Relaxed structures from a DFT study of the N-terminated rock-salt TaN(111) / CsCl-type NiAl(110) junction

They can include metastable forms and reference structures, such as a clean host or a free molecule. Learned potentials proposed many of the starting structures, and made any amorphous part.

The stack (Al39N44Ni39Ta44), relaxed in r2SCAN under constraints:
166
Lattice="8.1626 0 0 0.2938 11.3244 0 0 0 32" pbc="T T F"
Ta 1.582 0.407 6.5
Ta 6.803 1.437 6.5
Ta 3.861 2.466 6.5
Ta 0.92 3.496 6.5
Ta 6.141 4.525 6.5
Ta 3.199 5.555 6.5
Ta 0.258 6.584 6.5
Ta 5.479 7.614 6.5
Ta 2.537 8.643 6.5
Ta 7.758 9.673 6.5
Ta 4.817 10.702 6.5
N 3.342 0.742 7.765
N 0.4 1.772 7.765
N 5.621 2.801 7.765
N 2.68 3.831 7.765
N 7.901 4.86 7.765
N 4.959 5.89 7.765
N 2.018 6.919 7.765
N 7.239 7.949 7.765
N 4.297 8.978 7.765
N 1.356 10.008 7.765
N 6.577 11.037 7.765
Ta 8.044 0.048 9.03
Ta 5.102 1.077 9.03
Ta 2.16 2.107 9.03
Ta 7.382 3.136 9.03
Ta 4.44 4.166 9.03
Ta 1.499 5.195 9.03
Ta 6.72 6.225 9.03
Ta 3.778 7.254 9.03
Ta 0.837 8.284 9.03
Ta 6.058 9.313 9.03
Ta 3.116 10.343 9.03
N 1.604 0.371 10.299
N 7.069 1.465 10.297
N 3.824 2.584 10.297
N 1.07 3.361 10.287
N 6.08 4.545 10.316
N 3.253 5.486 10.251
N 0.349 6.703 10.33
N 5.604 7.58 10.275
N 2.52 8.696 10.325
N 7.828 9.608 10.314
N 4.769 10.473 10.299
Ta 7.979 4.827 11.3
Ta 6.495 11.136 11.347
Ta 3.481 0.748 11.471
Ta 5.658 2.653 11.471
Ta 4.921 5.908 11.613
Ta 4.291 8.742 11.621
Ta 0.572 1.785 11.746
Ta 2.666 3.914 11.749
Ta 2.182 6.946 11.654
Ta 7.251 7.991 11.78
Ta 1.305 10.04 11.779
N 7.376 3.155 12.736
N 6.831 6.137 12.726
N 6.011 9.448 12.743
N 7.837 0.081 12.786
N 5.191 1.096 12.815
N 4.497 4.032 12.844
N 1.353 5.361 12.829
N 3.149 10.322 12.771
N 2.483 2.131 12.886
N 0.976 8.251 12.935
N 3.458 7.643 13.266
Ta 1.591 0.464 13.929
Ta 1.003 3.53 13.949
Ta 3.309 5.631 13.944
Ta 5.488 7.53 13.929
Ta 6.233 4.608 14.018
Ta 7.814 9.658 14.047
Ta 4.865 10.73 13.97
Ta 6.989 1.367 14.218
Ta 0.182 6.678 14.219
Ta 3.802 2.585 14.548
Ta 2.61 8.651 14.884
N 5.73 2.787 15.012
N 3.419 0.711 15.058
N 7.938 4.861 15.192
N 5.034 5.846 15.162
N 1.309 10.187 15.191
N 6.583 11.023 15.19
N 0.518 1.828 15.272
N 2.591 4.055 15.269
N 7.158 7.952 15.302
N 4.538 9.019 15.262
N 1.993 6.799 15.394
Al 1.679 5.399 16.741
Al 5.893 8.297 16.767
Al 1.457 2.474 16.887
Al 5.616 2.587 16.908
Al 5.454 5.458 16.943
Ni 3.499 1.062 16.952
Ni 7.651 1.199 16.992
Ni 3.482 3.757 17.041
Ni 7.662 4.18 17.003
Ni 7.698 6.745 17.034
Ni 3.888 9.614 17.042
Al 1.699 10.689 16.973
Al 5.926 11.055 16.963
Ni 1.89 7.91 17.099
Ni 1.466 1.037 18.831
Ni 1.532 3.943 18.841
Ni 5.734 6.832 18.849
Ni 5.631 1.121 18.869
Al 7.645 2.569 18.935
Ni 5.599 3.978 18.851
Al 3.586 5.342 18.911
Al 3.684 8.092 18.854
Al 7.889 8.208 18.867
Ni 5.824 9.542 18.859
Al 7.894 10.973 18.916
Al 3.552 2.458 18.983
Al 7.692 5.368 19.006
Ni 1.769 9.515 19.006
Al 3.811 11.004 18.967
Ni 1.571 6.66 19.078
Ni 7.614 1.092 20.944
Al 1.526 2.491 20.929
Al 5.614 2.51 20.94
Al 5.677 5.341 20.941
Ni 3.685 6.744 20.931
Al 5.757 8.166 20.946
Ni 3.76 9.56 20.943
Ni 7.819 9.574 20.933
Al 5.837 10.997 20.936
Ni 3.533 1.079 20.992
Ni 3.617 3.914 20.96
Ni 7.694 3.912 20.991
Al 1.6 5.295 20.995
Ni 7.753 6.764 20.981
Al 1.676 8.151 21
Al 1.75 10.995 20.956
Ni 1.496 1.083 22.989
Ni 5.578 1.083 22.989
Al 3.574 2.499 22.989
Al 7.655 2.499 22.989
Ni 1.57 3.914 22.989
Ni 5.651 3.914 22.989
Al 3.647 5.33 22.989
Al 7.728 5.33 22.989
Ni 1.643 6.745 22.989
Ni 5.725 6.745 22.989
Al 3.721 8.161 22.989
Al 7.802 8.161 22.989
Ni 1.717 9.576 22.989
Ni 5.798 9.576 22.989
Al 3.794 10.992 22.989
Al 7.875 10.992 22.989
Ni 3.537 1.083 25.021
Ni 7.618 1.083 25.021
Al 1.533 2.499 25.021
Al 5.614 2.499 25.021
Ni 3.61 3.914 25.021
Ni 7.692 3.914 25.021
Al 1.606 5.33 25.021
Al 5.688 5.33 25.021
Ni 3.684 6.745 25.021
Ni 7.765 6.745 25.021
Al 1.68 8.161 25.021
Al 5.761 8.161 25.021
Ni 3.757 9.576 25.021
Ni 7.839 9.576 25.021
Al 1.753 10.992 25.021
Al 5.835 10.992 25.021

The stack (Al39N44Ni39Ta44), relaxed in r2SCAN under constraints:
166
Lattice="8.1626 0 0 0.2938 11.3244 0 0 0 32" pbc="T T F"
Ta 1.582 0.407 6.5
Ta 6.803 1.437 6.5
Ta 3.861 2.466 6.5
Ta 0.92 3.496 6.5
Ta 6.141 4.525 6.5
Ta 3.199 5.555 6.5
Ta 0.258 6.584 6.5
Ta 5.479 7.614 6.5
Ta 2.537 8.643 6.5
Ta 7.758 9.673 6.5
Ta 4.817 10.702 6.5
N 3.342 0.742 7.765
N 0.4 1.772 7.765
N 5.621 2.801 7.765
N 2.68 3.831 7.765
N 7.901 4.86 7.765
N 4.959 5.89 7.765
N 2.018 6.919 7.765
N 7.239 7.949 7.765
N 4.297 8.978 7.765
N 1.356 10.008 7.765
N 6.577 11.037 7.765
Ta 8.044 0.048 9.03
Ta 5.102 1.077 9.03
Ta 2.16 2.107 9.03
Ta 7.382 3.136 9.03
Ta 4.44 4.166 9.03
Ta 1.499 5.195 9.03
Ta 6.72 6.225 9.03
Ta 3.778 7.254 9.03
Ta 0.837 8.284 9.03
Ta 6.058 9.313 9.03
Ta 3.116 10.343 9.03
N 0.987 3.447 10.158
N 1.578 0.411 10.28
N 6.851 1.467 10.275
N 3.98 2.471 10.301
N 6.149 4.53 10.311
N 3.33 5.421 10.27
N 0.26 6.592 10.316
N 5.631 7.513 10.255
N 2.498 8.777 10.311
N 7.901 9.543 10.282
N 4.669 10.846 10.351
Ta 6.578 10.951 11.33
Ta 2.179 6.906 11.424
Ta 4.391 8.941 11.43
Ta 2.58 3.764 11.605
Ta 8.029 4.712 11.574
Ta 3.223 0.871 11.687
Ta 0.367 1.953 11.66
Ta 5.754 2.808 11.74
Ta 4.919 5.994 11.684
Ta 7.221 7.981 11.731
Ta 1.338 10.124 11.757
N 5.136 0.945 12.75
N 4.405 4.17 12.724
N 6.783 6.096 12.715
N 7.87 0.249 12.789
N 1.508 5.228 12.839
N 1.02 8.288 12.785
N 5.979 9.462 12.827
N 3.199 10.284 12.836
N 3.707 7.486 12.862
N 1.937 2.382 13.103
N 7.57 3.249 13.11
Ta 1.633 0.449 13.948
Ta 3.909 2.411 13.936
Ta 3.299 5.605 13.944
Ta 7.84 9.726 13.924
Ta 0.22 6.716 13.996
Ta 5.597 7.587 13.995
Ta 6.708 1.568 14.145
Ta 6.138 4.578 14.085
Ta 4.943 10.773 14.238
Ta 2.488 8.727 14.429
Ta 0.968 3.494 14.791
N 2.038 6.902 15.055
N 4.374 8.964 15.064
N 3.358 0.758 15.165
N 2.877 3.864 15.221
N 7.852 5.06 15.18
N 4.98 5.928 15.226
N 7.3 8.019 15.231
N 1.267 10.194 15.231
N 6.703 11.08 15.248
N 5.532 2.855 15.319
N 0.377 1.663 15.356
Al 8.07 0.227 16.637
Al 4.203 3.135 16.754
Al 4.159 5.888 16.945
Ni 2.069 7.213 16.947
Ni 6.174 7.259 16.907
Al 8.143 8.589 16.883
Al 4.146 8.74 16.92
Al 3.688 0.319 16.953
Ni 6.007 1.619 17.032
Ni 0.202 2.758 17.032
Ni 2.208 4.427 17.002
Al 8.19 5.498 16.966
Ni 2.004 9.913 17.013
Ni 6.123 10.359 16.96
Ni 3.994 1.678 18.842
Al 1.939 2.923 18.821
Ni 8.174 7.167 18.807
Ni 4.138 10.137 18.837
Ni 8.21 10.104 18.783
Al 1.818 0.165 18.885
Al 6.139 3.043 18.869
Ni 4.083 4.379 18.851
Al 2.062 5.82 18.945
Al 6.147 5.799 18.885
Ni 4.162 7.261 18.863
Al 6.18 8.699 18.868
Al 5.935 0.199 18.976
Ni 7.979 1.5 19.016
Ni 8.179 4.333 18.991
Al 2.084 8.617 18.962
Al 3.922 0.171 20.918
Ni 1.926 1.572 20.898
Al 4.001 2.997 20.928
Ni 2.003 4.387 20.919
Ni 6.063 4.407 20.915
Al 4.082 5.827 20.919
Al 8.158 5.822 20.932
Ni 6.154 7.249 20.906
Al 8.225 8.647 20.891
Al 4.156 8.665 20.913
Ni 2.159 10.068 20.938
Ni 6.236 10.06 20.947
Al 8.007 0.126 20.953
Ni 5.998 1.589 20.957
Al 8.084 2.974 20.975
Ni 2.073 7.237 20.967
Al 1.891 0.159 22.96
Al 5.972 0.159 22.96
Ni 3.968 1.574 22.96
Ni 8.049 1.574 22.96
Al 1.964 2.99 22.96
Al 6.045 2.99 22.96
Ni 4.041 4.405 22.96
Ni 8.123 4.405 22.96
Al 2.038 5.821 22.96
Al 6.119 5.821 22.96
Ni 4.115 7.236 22.96
Ni 8.196 7.236 22.96
Al 2.111 8.652 22.96
Al 6.192 8.652 22.96
Ni 4.188 10.068 22.96
Ni 8.27 10.068 22.96
Al 3.931 0.159 24.993
Al 8.013 0.159 24.993
Ni 1.927 1.574 24.993
Ni 6.009 1.574 24.993
Al 4.005 2.99 24.993
Al 8.086 2.99 24.993
Ni 2.001 4.405 24.993
Ni 6.082 4.405 24.993
Al 4.078 5.821 24.993
Al 8.159 5.821 24.993
Ni 2.074 7.236 24.993
Ni 6.156 7.236 24.993
Al 4.152 8.652 24.993
Al 8.233 8.652 24.993
Ni 2.148 10.068 24.993
Ni 6.229 10.068 24.993

The stack (Al39N44Ni39Ta44), relaxed in r2SCAN under constraints:
166
Lattice="8.1626 0 0 0.2938 11.3244 0 0 0 32" pbc="T T F"
Ta 1.582 0.407 6.5
Ta 6.803 1.437 6.5
Ta 3.861 2.466 6.5
Ta 0.92 3.496 6.5
Ta 6.141 4.525 6.5
Ta 3.199 5.555 6.5
Ta 0.258 6.584 6.5
Ta 5.479 7.614 6.5
Ta 2.537 8.643 6.5
Ta 7.758 9.673 6.5
Ta 4.817 10.702 6.5
N 3.342 0.742 7.765
N 0.4 1.772 7.765
N 5.621 2.801 7.765
N 2.68 3.831 7.765
N 7.901 4.86 7.765
N 4.959 5.89 7.765
N 2.018 6.919 7.765
N 7.239 7.949 7.765
N 4.297 8.978 7.765
N 1.356 10.008 7.765
N 6.577 11.037 7.765
Ta 8.044 0.048 9.03
Ta 5.102 1.077 9.03
Ta 2.16 2.107 9.03
Ta 7.382 3.136 9.03
Ta 4.44 4.166 9.03
Ta 1.499 5.195 9.03
Ta 6.72 6.225 9.03
Ta 3.778 7.254 9.03
Ta 0.837 8.284 9.03
Ta 6.058 9.313 9.03
Ta 3.116 10.343 9.03
N 3.269 5.516 10.153
N 1.712 0.276 10.279
N 6.666 1.584 10.314
N 3.843 2.434 10.284
N 0.977 3.494 10.261
N 6.271 4.529 10.306
N 0.317 6.594 10.299
N 5.689 7.501 10.311
N 2.497 8.678 10.316
N 7.908 9.549 10.283
N 4.799 10.798 10.295
Ta 0.381 1.657 11.347
Ta 4.406 8.908 11.375
Ta 6.704 11.021 11.374
Ta 2.674 4.003 11.621
Ta 4.893 5.806 11.58
Ta 2.236 6.838 11.587
Ta 3.34 0.754 11.743
Ta 5.514 2.92 11.672
Ta 8.087 4.855 11.69
Ta 7.374 7.982 11.763
Ta 1.359 10.006 11.792
N 2.036 2.232 12.704
N 7.384 2.979 12.744
N 6.742 6.187 12.713
N 6.022 9.465 12.745
N 5.236 1.006 12.795
N 3.201 10.149 12.833
N 7.929 0.19 12.854
N 3.831 7.292 12.872
N 1.107 8.21 12.935
N 4.272 4.377 13.04
N 1.72 5.374 13.08
Ta 1.69 0.424 13.902
Ta 3.912 2.451 13.909
Ta 6.251 4.5 13.94
Ta 5.637 7.614 13.903
Ta 0.884 3.593 13.969
Ta 7.841 9.647 13.993
Ta 4.758 10.778 14.136
Ta 0.23 6.661 14.163
Ta 6.918 1.405 14.346
Ta 2.599 8.742 14.504
Ta 3.281 5.463 14.693
N 5.646 2.818 15.04
N 3.367 0.827 15.135
N 5.162 5.948 15.13
N 6.585 10.978 15.139
N 0.506 1.816 15.211
N 2.638 3.64 15.234
N 7.946 4.858 15.169
N 4.508 8.915 15.203
N 1.325 10.192 15.208
N 7.211 7.996 15.309
N 2.052 6.951 15.427
Al 1.641 2.639 16.696
Al 5.908 8.416 16.733
Al 5.646 2.73 16.905
Al 5.543 5.584 16.929
Ni 3.978 9.773 16.899
Al 1.72 10.851 16.941
Al 6.084 11.19 16.935
Ni 3.577 1.083 16.996
Ni 7.768 1.402 16.991
Ni 3.484 4.179 17.002
Ni 7.786 4.326 17.002
Ni 7.724 6.911 16.986
Ni 1.885 8.223 16.987
Al 1.715 5.801 17.074
Ni 1.544 1.232 18.782
Ni 5.661 1.273 18.842
Ni 5.673 4.142 18.842
Ni 5.791 7.009 18.83
Al 3.734 8.294 18.788
Al 7.929 8.404 18.83
Ni 5.875 9.717 18.821
Al 3.611 2.649 18.895
Al 7.711 2.741 18.927
Ni 1.596 4.091 18.853
Al 7.959 11.174 18.913
Al 3.678 5.541 18.954
Al 7.767 5.561 18.997
Ni 1.807 9.708 19
Al 3.861 11.13 18.953
Ni 1.661 6.958 19.118
Ni 7.67 1.275 20.936
Al 1.589 2.672 20.91
Al 5.671 2.692 20.915
Ni 3.668 4.082 20.934
Al 5.741 5.529 20.928
Ni 3.751 6.958 20.922
Al 5.82 8.358 20.922
Ni 3.82 9.748 20.926
Ni 7.88 9.773 20.919
Al 1.812 11.193 20.937
Al 5.892 11.181 20.918
Ni 3.59 1.27 20.954
Ni 7.759 4.097 20.97
Al 1.662 5.491 20.975
Ni 7.819 6.968 20.955
Al 1.738 8.371 21.019
Ni 1.557 1.275 22.972
Ni 5.638 1.275 22.972
Al 3.634 2.69 22.972
Al 7.715 2.69 22.972
Ni 1.63 4.106 22.972
Ni 5.711 4.106 22.972
Al 3.707 5.521 22.972
Al 7.789 5.521 22.972
Ni 1.703 6.937 22.972
Ni 5.785 6.937 22.972
Al 3.781 8.352 22.972
Al 7.862 8.352 22.972
Ni 1.777 9.768 22.972
Ni 5.858 9.768 22.972
Al 3.854 11.184 22.972
Al 7.936 11.184 22.972
Ni 3.597 1.275 25.004
Ni 7.678 1.275 25.004
Al 1.593 2.69 25.004
Al 5.675 2.69 25.004
Ni 3.671 4.106 25.004
Ni 7.752 4.106 25.004
Al 1.667 5.521 25.004
Al 5.748 5.521 25.004
Ni 3.744 6.937 25.004
Ni 7.825 6.937 25.004
Al 1.74 8.352 25.004
Al 5.821 8.352 25.004
Ni 3.817 9.768 25.004
Ni 7.899 9.768 25.004
Al 1.814 11.184 25.004
Al 5.895 11.184 25.004

The stack (Al38N44Ni38Ta44), relaxed in r2SCAN under constraints:
164
Lattice="8.1626 0 0 0.2938 11.3244 0 0 0 32" pbc="T T F"
Ta 1.582 0.407 6.5
Ta 6.803 1.437 6.5
Ta 3.861 2.466 6.5
Ta 0.92 3.496 6.5
Ta 6.141 4.525 6.5
Ta 3.199 5.555 6.5
Ta 0.258 6.584 6.5
Ta 5.479 7.614 6.5
Ta 2.537 8.643 6.5
Ta 7.758 9.673 6.5
Ta 4.817 10.702 6.5
N 3.342 0.742 7.765
N 0.4 1.772 7.765
N 5.621 2.801 7.765
N 2.68 3.831 7.765
N 7.901 4.86 7.765
N 4.959 5.89 7.765
N 2.018 6.919 7.765
N 7.239 7.949 7.765
N 4.297 8.978 7.765
N 1.356 10.008 7.765
N 6.577 11.037 7.765
Ta 8.044 0.048 9.03
Ta 5.102 1.077 9.03
Ta 2.16 2.107 9.03
Ta 7.382 3.136 9.03
Ta 4.44 4.166 9.03
Ta 1.499 5.195 9.03
Ta 6.72 6.225 9.03
Ta 3.778 7.254 9.03
Ta 0.837 8.284 9.03
Ta 6.058 9.313 9.03
Ta 3.116 10.343 9.03
N 2.597 8.603 10.152
N 1.545 0.416 10.312
N 6.932 1.32 10.256
N 3.843 2.625 10.314
N 1.08 3.413 10.285
N 3.201 5.541 10.29
N 0.309 6.577 10.284
N 5.602 7.582 10.308
N 7.778 9.68 10.285
N 4.967 10.546 10.297
N 5.974 4.703 10.378
Ta 3.467 0.718 11.321
Ta 5.753 2.778 11.411
Ta 7.875 4.743 11.381
Ta 4.209 8.823 11.582
Ta 1.496 9.866 11.576
Ta 0.37 1.834 11.696
Ta 2.006 7.089 11.654
Ta 7.399 7.971 11.699
Ta 6.637 11.082 11.712
Ta 2.703 3.917 11.79
Ta 4.845 5.984 11.751
N 6.007 9.276 12.693
N 3.179 10.387 12.733
N 5.004 1.246 12.766
N 2.284 2.023 12.753
N 1.379 5.372 12.78
N 6.716 6.112 12.795
N 0.373 11.323 12.767
N 7.232 3.287 12.883
N 4.556 4.091 12.884
N 1.052 8.388 13.09
N 3.522 7.518 13.164
Ta 0.949 3.525 13.89
Ta 4.927 10.739 13.889
Ta 6.846 1.388 13.967
Ta 5.52 7.615 13.956
Ta 7.748 9.722 14.032
Ta 3.255 5.569 14.058
Ta 8.298 6.705 14.098
Ta 1.629 0.555 14.165
Ta 3.744 2.62 14.278
Ta 6.117 4.583 14.419
Ta 2.566 8.529 14.801
N 3.442 0.688 15.049
N 0.407 1.855 15.127
N 5.656 2.72 15.144
N 1.412 10.134 15.088
N 2.499 3.97 15.249
N 7.954 4.904 15.209
N 7.205 8.033 15.222
N 6.512 11.069 15.223
N 1.911 6.7 15.344
N 4.454 9.03 15.337
N 5 6.094 15.359
Al 1.204 5.132 16.52
Al 5.209 10.316 16.697
Al 5.274 7.51 16.759
Ni 6.976 0.349 16.923
Ni 3.047 0.683 16.914
Al 0.896 1.97 16.908
Al 5.172 2.212 16.879
Ni 5.03 4.969 16.89
Ni 7.306 8.902 16.945
Al 1.278 10.258 16.943
Ni 2.981 3.354 16.972
Ni 1.533 7.661 16.961
Al 7.07 4.777 18.645
Ni 5.013 0.519 18.713
Ni 0.982 3.499 18.727
Al 3.13 7.634 18.748
Ni 0.928 0.508 18.751
Al 7.087 1.965 18.812
Al 3.121 4.862 18.791
Ni 1.041 6.109 18.847
Al 7.305 7.541 18.818
Ni 5.286 8.969 18.767
Al 3.267 10.442 18.805
Al 2.993 1.973 18.903
Ni 5.047 3.442 18.862
Ni 5.152 6.297 18.913
Ni 1.129 8.972 18.922
Al 7.311 10.407 18.889
Al 0.967 1.97 20.818
Al 5.058 1.951 20.833
Ni 7.131 3.389 20.797
Ni 3.123 6.215 20.829
Ni 7.195 6.171 20.824
Ni 3.194 9.029 20.812
Al 5.278 10.45 20.829
Ni 2.98 0.537 20.872
Ni 7.056 0.555 20.857
Ni 3.061 3.393 20.861
Al 1.043 4.774 20.861
Al 5.128 4.799 20.88
Al 1.119 7.588 20.881
Al 5.204 7.638 20.882
Ni 7.281 9.009 20.869
Al 1.197 10.458 20.859
Ni 0.94 0.54 22.881
Ni 5.022 0.54 22.881
Al 3.018 1.956 22.881
Al 7.099 1.956 22.881
Ni 1.014 3.371 22.881
Ni 5.095 3.371 22.881
Al 3.091 4.787 22.881
Al 7.173 4.787 22.881
Ni 1.087 6.203 22.881
Ni 5.169 6.203 22.881
Al 3.165 7.618 22.881
Al 7.246 7.618 22.881
Ni 1.161 9.034 22.881
Ni 5.242 9.034 22.881
Al 3.238 10.449 22.881
Al 7.319 10.449 22.881
Ni 2.981 0.54 24.914
Ni 7.062 0.54 24.914
Al 0.977 1.956 24.914
Al 5.058 1.956 24.914
Ni 3.055 3.371 24.914
Ni 7.136 3.371 24.914
Al 1.051 4.787 24.914
Al 5.132 4.787 24.914
Ni 3.128 6.203 24.914
Ni 7.209 6.203 24.914
Al 1.124 7.618 24.914
Al 5.205 7.618 24.914
Ni 3.201 9.034 24.914
Ni 7.283 9.034 24.914
Al 1.197 10.449 24.914
Al 5.279 10.449 24.914

The stack (Al37N44Ni37Ta44), relaxed in r2SCAN under constraints:
162
Lattice="8.1626 0 0 0.2938 11.3244 0 0 0 32" pbc="T T F"
Ta 1.582 0.407 6.5
Ta 6.803 1.437 6.5
Ta 3.861 2.466 6.5
Ta 0.92 3.496 6.5
Ta 6.141 4.525 6.5
Ta 3.199 5.555 6.5
Ta 0.258 6.584 6.5
Ta 5.479 7.614 6.5
Ta 2.537 8.643 6.5
Ta 7.758 9.673 6.5
Ta 4.817 10.702 6.5
N 3.342 0.742 7.765
N 0.4 1.772 7.765
N 5.621 2.801 7.765
N 2.68 3.831 7.765
N 7.901 4.86 7.765
N 4.959 5.89 7.765
N 2.018 6.919 7.765
N 7.239 7.949 7.765
N 4.297 8.978 7.765
N 1.356 10.008 7.765
N 6.577 11.037 7.765
Ta 8.044 0.048 9.03
Ta 5.102 1.077 9.03
Ta 2.16 2.107 9.03
Ta 7.382 3.136 9.03
Ta 4.44 4.166 9.03
Ta 1.499 5.195 9.03
Ta 6.72 6.225 9.03
Ta 3.778 7.254 9.03
Ta 0.837 8.284 9.03
Ta 6.058 9.313 9.03
Ta 3.116 10.343 9.03
N 3.368 5.539 10.199
N 5.588 7.49 10.234
N 1.622 0.396 10.262
N 6.841 1.429 10.287
N 3.9 2.447 10.309
N 0.93 3.24 10.303
N 6.114 4.502 10.327
N 0.272 6.738 10.308
N 2.468 8.727 10.3
N 7.766 9.639 10.285
N 4.93 10.775 10.331
Ta 8.046 4.854 11.339
Ta 4.341 8.928 11.389
Ta 2.571 3.973 11.473
Ta 2.154 6.874 11.476
Ta 3.295 0.76 11.682
Ta 5.626 2.719 11.714
Ta 4.89 5.948 11.705
Ta 7.145 7.977 11.688
Ta 1.268 10.05 11.669
Ta 0.343 1.618 11.76
Ta 6.75 11.128 11.768
N 7.493 3.25 12.744
N 4.351 4.127 12.743
N 6.788 6.059 12.697
N 5.159 1.031 12.832
N 2.064 2.292 12.824
N 1.481 5.259 12.83
N 0.904 8.285 12.793
N 5.965 9.462 12.814
N 3.139 10.195 12.823
N 3.645 7.456 12.87
N 7.594 0.538 13.48
Ta 1.531 0.345 13.932
Ta 5.551 7.6 13.884
Ta 3.914 2.362 13.988
Ta 6.142 4.438 14.023
Ta 8.332 6.714 14.023
Ta 7.845 9.77 14.046
Ta 3.4 5.586 14.069
Ta 4.77 10.837 14.095
Ta 0.889 3.506 14.334
Ta 2.677 8.706 14.42
N 2.023 6.903 15.048
N 5.661 2.787 15.144
N 2.758 3.819 15.052
N 7.884 4.985 15.093
N 3.282 0.734 15.208
N 5.115 5.946 15.213
N 4.449 8.984 15.243
N 1.374 10.038 15.22
N 0.645 1.754 15.276
N 7.157 7.935 15.274
Ta 6.876 1.269 15.45
N 6.47 10.739 15.424
Al 6.02 9.224 16.434
Al 6.535 6.499 16.567
Al 2.278 0.74 16.814
Ni 6.184 3.608 16.813
Al 2.392 3.778 16.881
Ni 0.247 4.995 16.921
Ni 4.306 5.334 16.854
Al 2.216 6.789 16.883
Ni 2.027 9.561 16.905
Ni 0.367 2.375 17.025
Ni 6.367 8.09 18.59
Al 0.131 0.808 18.745
Ni 6.394 2.196 18.726
Ni 2.312 2.261 18.739
Al 4.425 3.726 18.671
Ni 2.334 5.233 18.722
Ni 6.386 5.271 18.678
Al 0.353 9.394 18.654
Al 4.344 9.436 18.701
Al 4.311 0.905 18.756
Al 0.258 6.62 18.753
Al 4.367 6.664 18.758
Ni 6.484 10.723 18.751
Al 0.196 3.748 18.885
Ni 2.337 8.054 18.867
Ni 2.472 10.861 18.889
Ni 4.268 2.359 20.741
Al 6.337 3.749 20.748
Al 2.193 0.939 20.822
Al 6.264 0.899 20.774
Ni 0.182 2.314 20.823
Al 2.269 3.76 20.765
Ni 0.238 5.191 20.812
Ni 4.343 5.166 20.763
Al 2.326 6.581 20.803
Al 6.4 6.602 20.751
Ni 0.318 8.016 20.767
Ni 4.403 8.02 20.778
Al 2.393 9.42 20.843
Al 6.474 9.403 20.769
Ni 0.394 10.801 20.775
Ni 4.474 10.817 20.799
Al 0.133 0.922 22.815
Al 4.215 0.922 22.815
Ni 2.211 2.337 22.815
Ni 6.292 2.337 22.815
Al 0.207 3.753 22.815
Al 4.288 3.753 22.815
Ni 2.284 5.168 22.815
Ni 6.366 5.168 22.815
Al 0.28 6.584 22.815
Al 4.362 6.584 22.815
Ni 2.358 8 22.815
Ni 6.439 8 22.815
Al 0.354 9.415 22.815
Al 4.435 9.415 22.815
Ni 2.431 10.831 22.815
Ni 6.512 10.831 22.815
Al 2.174 0.922 24.848
Al 6.255 0.922 24.848
Ni 0.17 2.337 24.848
Ni 4.251 2.337 24.848
Al 2.247 3.753 24.848
Al 6.329 3.753 24.848
Ni 0.244 5.168 24.848
Ni 4.325 5.168 24.848
Al 2.321 6.584 24.848
Al 6.402 6.584 24.848
Ni 0.317 8 24.848
Ni 4.398 8 24.848
Al 2.394 9.415 24.848
Al 6.476 9.415 24.848
Ni 0.39 10.831 24.848
Ni 4.472 10.831 24.848
